Relaxed structures from a DFT study of an O vacancy near the interface of amorphous Al2O3 on amorphous InGaZn4O7

They can include metastable forms and reference structures, such as a clean host or a free molecule. Learned potentials proposed many of the starting structures, and made any amorphous part.

A periodic cell (Al104Ga22In22O309Zn88, charge +2), relaxed in HSE06:
545
Lattice="11 11 0 -11 11 0 0 0 25.5228" pbc="T T T"
Zn 3.576 4.418 0.029
Al 3.603 12.342 0.049
Al -7.354 12.381 0.005
O -5.451 14.945 0.117
Zn 3.563 15.389 0.065
O -2.447 7.749 0.158
Zn 0.536 12.347 0.177
O 5.509 14.886 0.169
O -2.396 18.794 0.152
Zn 0.583 1.347 0.276
Al -0.331 4.576 0.341
Al -0.339 15.597 0.296
Zn 2.194 6.996 0.392
Zn -0.497 7.901 0.432
Zn -5.877 8.641 0.385
Zn 5.05 8.626 0.352
Zn 2.2 17.98 0.402
O 7.063 9.761 0.525
Ga -4.326 11.516 0.466
Ga 6.628 11.514 0.5
O -3.972 9.746 0.554
In -3.429 16.821 0.647
Zn -0.483 18.885 0.607
In -3.427 5.815 0.67
O -7.764 8.824 0.801
O 3.176 8.856 0.77
O 2.997 5.624 1.411
O -4.984 7.199 1.419
O 6.007 7.205 1.355
Zn -2.373 13.291 1.401
Zn 8.62 13.28 1.431
O 2.987 16.613 1.428
O -7.011 12.889 1.665
O 3.95 12.861 1.698
O -0.573 12.549 1.811
O -0.57 1.548 1.862
O -3.215 14.98 2.027
O -3.226 3.972 2.063
O -0.135 4.473 2.122
O 0.873 7.595 2.083
In -3.243 8.451 2.102
In 7.75 8.456 2.086
O -4.104 12.361 2.079
O 6.858 12.365 2.104
O -0.145 15.477 2.079
O 0.883 18.582 2.13
In -5.258 14.201 2.248
In 5.718 14.201 2.273
Zn 4.468 6.53 2.363
Zn 4.461 17.526 2.382
O -2.341 6.58 2.536
O -2.38 17.571 2.494
Zn 1.367 5.688 2.574
Zn 2.364 8.909 2.627
Zn 1.36 16.665 2.591
Zn -8.608 8.918 2.662
Zn -0.271 10.895 2.803
Zn 10.772 10.879 2.835
O -1.456 9.355 2.933
O -9.284 10.712 2.899
O -1.445 20.347 2.927
O 1.681 10.691 3.033
Ga -7.926 11.975 3.018
Ga 3.052 11.964 3.061
Zn 0.331 13.793 3.142
Zn 0.34 2.789 3.176
O -6.109 15.882 3.282
O 4.872 15.879 3.308
Zn -0.502 7.696 3.54
In -2.055 4.822 3.638
O -7.198 7.908 3.636
O 3.806 7.914 3.608
O -4.041 9.58 3.62
O 6.957 9.58 3.602
In -2.054 15.833 3.617
Zn -0.475 18.732 3.611
O 2.199 2.458 3.775
O -6.587 11.03 3.826
O 4.402 11.015 3.846
Zn -4.679 11.647 3.837
O 2.175 13.459 3.79
Zn 6.3 11.65 3.858
O -5.423 13.551 4.339
O 1.972 5.461 4.439
Zn -5.698 8.936 4.447
Zn 5.294 8.945 4.438
O 5.535 13.547 4.367
O 1.967 16.459 4.453
In 3.457 3.865 4.618
Ga -2.36 10 4.582
Ga 8.632 10.005 4.567
In 3.447 14.853 4.644
O -0.787 3.387 4.7
O -0.788 14.401 4.663
Zn -5.244 5.717 4.84
O 10.27 11.148 4.792
O -0.73 11.151 4.782
Zn -5.235 16.72 4.82
O 0.931 8.372 4.856
O 0.934 19.386 4.904
O -1.023 6.291 5.01
O -1.019 17.292 4.994
Zn 2.619 7.314 5.074
Zn 2.613 18.31 5.097
Zn 0.995 10.311 5.245
O -3.416 5.019 5.279
O 7.669 11.416 5.339
O -3.407 16.031 5.266
Zn -10.09 10.296 5.429
O -3.331 11.41 5.351
O -4.653 7.371 5.56
O 6.341 7.372 5.553
In 0.4 4.828 5.737
O -2.067 8.608 5.749
Zn -6.746 11.478 5.707
Zn 4.265 11.468 5.735
In 0.391 15.815 5.732
O -2.058 19.603 5.715
Ga -2.878 6.855 5.902
Zn -1.586 12.524 5.94
Zn 9.418 12.556 5.924
Ga -2.885 17.865 5.892
O -6.346 15.64 6.07
O 4.644 15.641 6.092
O -5.934 9.742 6.198
O 5.105 9.744 6.197
O -8.586 11.233 6.23
O 2.413 11.226 6.211
In -4.544 14.221 6.173
In 6.445 14.22 6.192
In -0.259 7.921 6.59
In -0.284 18.896 6.633
O 1.821 3.597 6.681
O 1.811 14.581 6.683
O 3.251 7.733 6.846
Zn -4.382 10.806 6.903
Zn 6.643 10.812 6.916
O 3.248 18.733 6.864
O -5.629 12.463 7.004
O 5.376 12.457 7.027
Zn 1.523 12.661 7.041
Zn 1.538 1.682 7.055
O 8.183 13.443 7.145
O -2.806 13.46 7.138
Zn -5.659 8.134 7.237
Zn 5.327 8.137 7.232
O 0.571 6.159 7.421
O 0.57 17.137 7.426
O 0.708 20.5 7.443
O 0.732 9.479 7.454
Zn -8.188 9.593 7.451
Zn 2.771 9.589 7.453
O -0.29 1.476 7.592
O -0.296 12.468 7.598
O -2.254 6.909 7.718
O -2.23 17.943 7.708
Zn 4.696 5.126 7.958
Zn 4.69 16.111 7.982
Zn 2.335 6.794 8.238
O 6.26 15.037 8.199
O -4.735 15.051 8.18
Zn 2.34 17.779 8.245
O -4.242 9.636 8.434
Zn -1.298 2.855 8.546
Ga 1.982 3.853 8.535
O -5.392 6.752 8.537
O 5.617 6.764 8.536
O 6.788 9.663 8.46
Ga 1.973 14.833 8.537
Zn 0.043 10.826 8.646
Zn -6.75 12.199 8.571
Zn 4.238 12.177 8.583
Zn -1.289 13.858 8.55
Zn 0.038 21.847 8.66
Zn -3.683 5.624 8.836
Zn -3.994 13.379 8.797
Zn 6.998 13.357 8.809
Zn -3.687 16.634 8.843
O -7.15 10.319 8.937
O 3.843 10.294 8.925
O -8.424 13.14 8.906
O 2.565 13.122 8.913
Zn -0.74 5.718 8.961
Zn -0.737 16.711 8.971
O 3.137 5.133 9.118
In -2.672 8.512 9.124
O 3.119 16.12 9.127
In 8.344 8.526 9.154
O -2.2 4.465 9.342
O -2.207 15.475 9.343
O 0.412 4.015 9.434
O 0.4 15.004 9.437
O -1.494 10.12 9.69
O 9.523 10.134 9.728
O 2.35 18.761 9.848
O 2.373 7.739 9.862
O -5.303 12.42 9.929
O 5.685 12.399 9.941
Zn -5.294 10.243 10.082
Zn 5.719 10.247 10.103
O -2.43 13.049 10.079
O 8.57 13.038 10.086
O -0.53 7.121 10.274
O -9.812 10.977 10.254
O 1.176 10.957 10.256
O -0.541 18.135 10.262
O -3.452 7.092 10.407
Zn -5.463 7.28 10.395
Zn 5.539 7.283 10.401
O -3.449 18.095 10.416
In -8.14 9.621 10.698
In 2.86 9.611 10.695
Ga -2.432 11.37 10.81
Ga 8.58 11.38 10.858
In -8.839 12.701 10.978
In 2.142 12.684 10.988
Ga -2.568 3.676 11.108
Ga 1.107 7.258 11.068
Ga -2.569 14.685 11.109
Ga 1.096 18.271 11.062
Zn 3.491 5.11 11.226
O -6.232 8.845 11.241
Zn 3.472 16.104 11.234
O 4.778 8.847 11.253
Zn 0.416 4.398 11.395
Zn -0.212 9.956 11.392
O -3.824 10.392 11.363
O 7.189 10.39 11.394
Ga -5.581 13.482 11.391
Ga 5.402 13.467 11.396
O -4.382 14.905 11.376
O 6.612 14.881 11.363
Zn 0.409 15.399 11.401
Zn -0.188 21.002 11.41
O -7.281 14.188 11.522
O 3.705 14.182 11.531
Zn -2.006 6.955 11.718
Zn -1.999 17.959 11.725
O -1.394 4.932 11.845
O -7.52 11.322 11.839
O 3.479 11.312 11.827
O -6.052 6.145 11.937
O -1.403 15.949 11.85
O 4.963 6.145 11.952
O 1.205 8.806 12.05
O 1.2 19.818 12.047
O 1.725 5.766 12.06
O 1.704 16.776 12.051
O 0.756 2.659 12.175
O -1.213 11.406 12.166
O 9.811 11.435 12.208
O 0.722 13.65 12.163
O -1.593 8.639 12.661
O -1.603 19.635 12.676
Zn -4.528 5.302 12.765
Zn -4.516 16.311 12.8
O -2.532 2.636 12.893
O -2.526 13.635 12.885
Zn -6.257 7.85 12.973
Zn 4.737 7.848 12.987
Zn -3.244 9.594 13.02
Zn 7.746 9.569 13.043
O 5.62 12.629 13.138
O -5.363 12.655 13.139
Ga -0.812 12.948 13.111
Ga -0.793 1.996 13.152
Al -6.87 11.541 13.43
Al 4.107 11.529 13.43
O -3.005 6.229 13.615
Zn 0.028 8.563 13.69
O -2.999 17.228 13.679
Zn 0.028 19.578 13.688
Zn -1.333 5.291 13.795
Zn -1.33 16.283 13.802
O 3.02 7.529 13.894
O 3.014 18.527 13.871
Al 2.022 6.069 14.02
Zn 4.278 14.255 14.047
Al 2.002 17.076 14.033
Zn 1.61 2.696 14.138
O -4.653 8.336 14.107
Ga -3.867 13.428 14.112
Ga 7.098 13.445 14.089
Zn -6.66 14.264 14.065
O 2.766 4.443 14.246
O 0.244 6.656 14.248
O 6.327 8.277 14.173
Zn 1.541 13.69 14.16
O 2.699 15.432 14.24
O 0.228 17.675 14.25
O -6.764 9.988 14.342
O 4.22 9.972 14.34
O -7.776 12.665 14.331
O 3.165 12.656 14.29
O 6.158 15.076 14.326
O -0.457 3.74 14.382
O 0.171 12.24 14.434
O -0.466 14.742 14.413
O -4.778 15.081 14.376
O 0.224 1.282 14.46
O 7.188 10.599 14.63
O -3.788 10.656 14.605
O 1.252 20.628 14.835
Al -8.131 8.915 14.927
O 1.235 9.61 14.852
Al -3.436 7.311 14.966
Al 2.853 8.911 14.958
Al -3.405 18.316 15.027
Al 5.767 9.729 15.272
Al -5.197 9.762 15.253
Al -10.607 11.004 15.558
Al 0.352 10.979 15.553
O 7.765 12.896 15.744
O -3.203 12.899 15.773
O -1.974 7.791 15.865
O 9.716 10.468 15.938
O -1.93 18.854 15.878
O 4.42 5.719 16.046
O 1.864 6.009 16.003
O -1.3 10.394 15.954
Al -2.869 11.187 15.975
Al 8.114 11.195 15.956
Al 5.874 15.784 16.034
O 4.323 16.678 16.01
O 1.818 17.017 16.017
Al -0.229 3.762 16.095
Al 2.994 4.448 16.146
Al 0.219 6.689 16.067
O 4.558 14.241 16.142
Al -0.267 14.79 16.127
Al 2.948 15.424 16.141
Al -5.076 15.752 16.099
Al 0.184 17.725 16.07
O -4.229 6.392 16.217
O -6.402 14.264 16.161
O 1.508 3.253 16.257
O 1.466 14.262 16.271
O -4.012 17.357 16.395
O -0.875 5.404 16.591
O -7.794 8.376 16.564
O 3.178 8.404 16.61
O 5.258 11.146 16.554
O -5.671 11.161 16.56
O -0.918 16.441 16.611
O -4.606 8.926 16.709
O 6.315 8.875 16.743
O -3.61 4.183 16.949
Al -1.281 8.942 16.969
Al -1.222 20.018 16.953
O 0.322 8.167 17.081
O -10.026 11.453 17.087
O 0.885 11.508 17.062
Al -6.168 12.781 17.072
Al 4.795 12.782 17.093
O -3.614 15.144 17.063
O 0.362 19.223 17.07
O -1.151 2.85 17.217
O -1.152 13.859 17.265
Al 3.526 6.512 17.41
Al 3.482 17.481 17.388
Al 1.615 1.972 17.501
Al -2.451 5.389 17.518
Al 1.571 12.981 17.504
Al -3.05 13.509 17.542
Al 7.92 13.567 17.479
Al -2.514 16.464 17.5
O 7.642 11.041 17.685
O -3.255 11.062 17.729
Al -4.597 7.462 17.773
Al 1.904 8.63 17.842
Al 1.97 19.651 17.79
O 3.096 4.733 17.935
Al 6.448 7.501 17.909
O -7.712 12.539 17.926
O 3.241 12.551 17.939
O 3.046 15.719 17.936
Al 6.004 10.248 17.964
Al -4.903 10.271 17.985
O -4.872 13.33 18.201
O 6.12 13.359 18.187
O -6.008 6.583 18.429
O 5.039 6.579 18.48
O -3.245 6.594 18.554
O 2.419 7.179 18.642
O 9.484 9.57 18.591
O 2.401 18.192 18.641
O -1.538 9.43 18.663
O 2.182 10.018 18.846
O -3.162 17.655 18.765
O 1.077 2.916 18.891
O -8.527 9.923 18.871
O 1.068 13.904 18.924
O 8.717 12.955 19.048
Al -0.828 3.082 19.059
O -1.835 4.588 19.073
O -5.017 8.835 19.073
O 5.983 8.856 19.125
O -2.24 12.919 19.123
Al -0.826 14.071 19.101
O -1.834 15.602 19.097
Al -2.062 11.147 19.241
Al 8.746 11.211 19.157
Al 3.264 11.343 19.231
O 5.017 11.137 19.302
Al -7.618 11.395 19.257
Al 2.464 4.16 19.445
O -5.869 11.164 19.354
Al 2.456 15.092 19.434
Al -5.369 14.037 19.706
Al 5.708 14.11 19.71
O -4.582 4.704 20.051
O 1.118 5.25 20.081
Al -2.832 5.62 20.132
Al -5.836 5.949 20.062
Al 5.128 5.938 20.114
Al -1.021 8.504 20.059
O -7.147 14.05 20.098
O 3.909 14.132 20.113
O -4.644 15.641 20.076
O 1.102 16.224 20.068
Al -3.011 16.425 20.081
Al -0.681 20.354 20.098
O 0.708 8.39 20.151
O -0.341 11.246 20.249
O 0.744 19.383 20.172
Al 1.998 6.938 20.342
Al 1.995 17.791 20.31
Al 1.156 10.128 20.427
O 10.401 11.132 20.356
O -1.706 7.002 20.455
O 7.653 10.88 20.525
Al 5.021 8.642 20.593
Al -5.911 8.686 20.571
Al -9.053 9.625 20.605
O -3.244 10.813 20.56
O 3.535 5.546 20.657
O 3.541 16.639 20.654
O -8.468 11.302 20.837
O 2.416 11.42 20.784
Al 6.002 11.355 20.823
O -0.468 2.966 20.892
Al -4.875 11.377 20.915
O -0.488 14.013 20.944
O 3.302 8.31 20.991
O -7.729 8.463 21.04
O 5.859 13.073 21.142
O 5.835 7.148 21.215
O -5.202 7.178 21.194
O -5.166 13.09 21.169
O -1.835 19.942 21.303
Al 0.56 4.292 21.421
Al 0.554 15.316 21.445
O -1.488 9.184 21.645
Al -0.317 1.381 21.653
O -5.704 10.005 21.678
O 5.262 9.997 21.664
Al -0.247 12.407 21.662
O -2.402 16.81 21.732
Al -6.839 13.644 21.869
Al 4.228 13.64 21.852
O -2.63 5.524 22.008
O 2.186 3.699 22.063
O 1.819 6.624 22.141
Al 8.379 10.478 22.141
O 2.172 14.761 22.057
O 1.835 17.665 22.137
Al -1.985 7.276 22.181
Al -2.585 10.497 22.225
Al -1.998 18.487 22.237
O 0.923 10.079 22.351
O 1.018 20.927 22.39
Al 3.254 5.327 22.521
O -1.754 12.126 22.514
O 9.181 12.122 22.513
Al 3.276 16.334 22.523
Al -8.677 11.331 22.642
Al 2.339 11.312 22.578
Al -8.028 8.059 22.835
Al 2.958 8.055 22.76
O 3.944 12.15 22.766
O -7.083 12.165 22.823
O -6.308 15.089 22.806
O 4.693 15.09 22.818
O 1.008 1.562 22.903
O -4.166 11.378 22.948
O 1.068 12.618 22.925
O -0.261 15.883 22.919
O -0.225 4.751 22.953
O -3.376 7.919 22.997
Al -5.029 7.214 23.094
Al 5.937 7.237 23.106
O 7.592 7.948 23.076
O 6.857 11.244 23.054
O -6.799 6.831 23.179
O 4.192 6.807 23.19
O -3.404 14.473 23.224
O -0.534 18.55 23.202
Al -2.067 4.561 23.338
O -0.576 7.471 23.256
Al -2.086 15.747 23.257
Al -0.4 9.291 23.359
Al -5.93 10.572 23.401
Al 5.054 10.55 23.399
O 7.525 14.359 23.401
O -7.719 9.831 23.527
O 3.23 9.844 23.477
Al -3.092 12.733 23.476
Al 7.872 12.637 23.558
Al 0.808 17.354 23.648
Al -0.208 20.279 23.579
Al 0.805 6.343 23.656
O 9.094 9.863 23.726
Al 1.61 3.275 23.792
Al 1.655 14.248 23.783
O -2.052 9.946 23.883
Al -4.951 15.221 23.945
Al 6.026 15.213 24.007
O 2.241 5.085 24.077
O -5.236 8.871 24.087
O 5.701 8.868 24.089
O 2.252 16.098 24.082
O -4.35 16.85 24.071
O -4.474 5.872 24.207
O 1.918 7.86 24.219
O 1.896 18.889 24.249
Al -3.299 8.877 24.544
Al 7.75 8.941 24.556
O 3.017 13.742 24.773
O -7.996 13.768 24.761
Al 2.094 9.574 24.997
O -1.94 15.802 25.045
O 0.377 3.145 25.113
O -1.938 4.727 25.115
O 0.276 9.527 25.067
Al -8.821 9.59 25.082
O -5.934 11.421 25.071
O 5.03 11.409 25.086
O 0.368 14.175 25.062
O -3.036 12.581 25.205
O 0.348 20.546 25.247
O 8.028 12.456 25.275
O 0.319 6.142 25.415
O -8.801 11.357 25.437
O 0.314 17.175 25.402
O 2.151 11.328 25.477
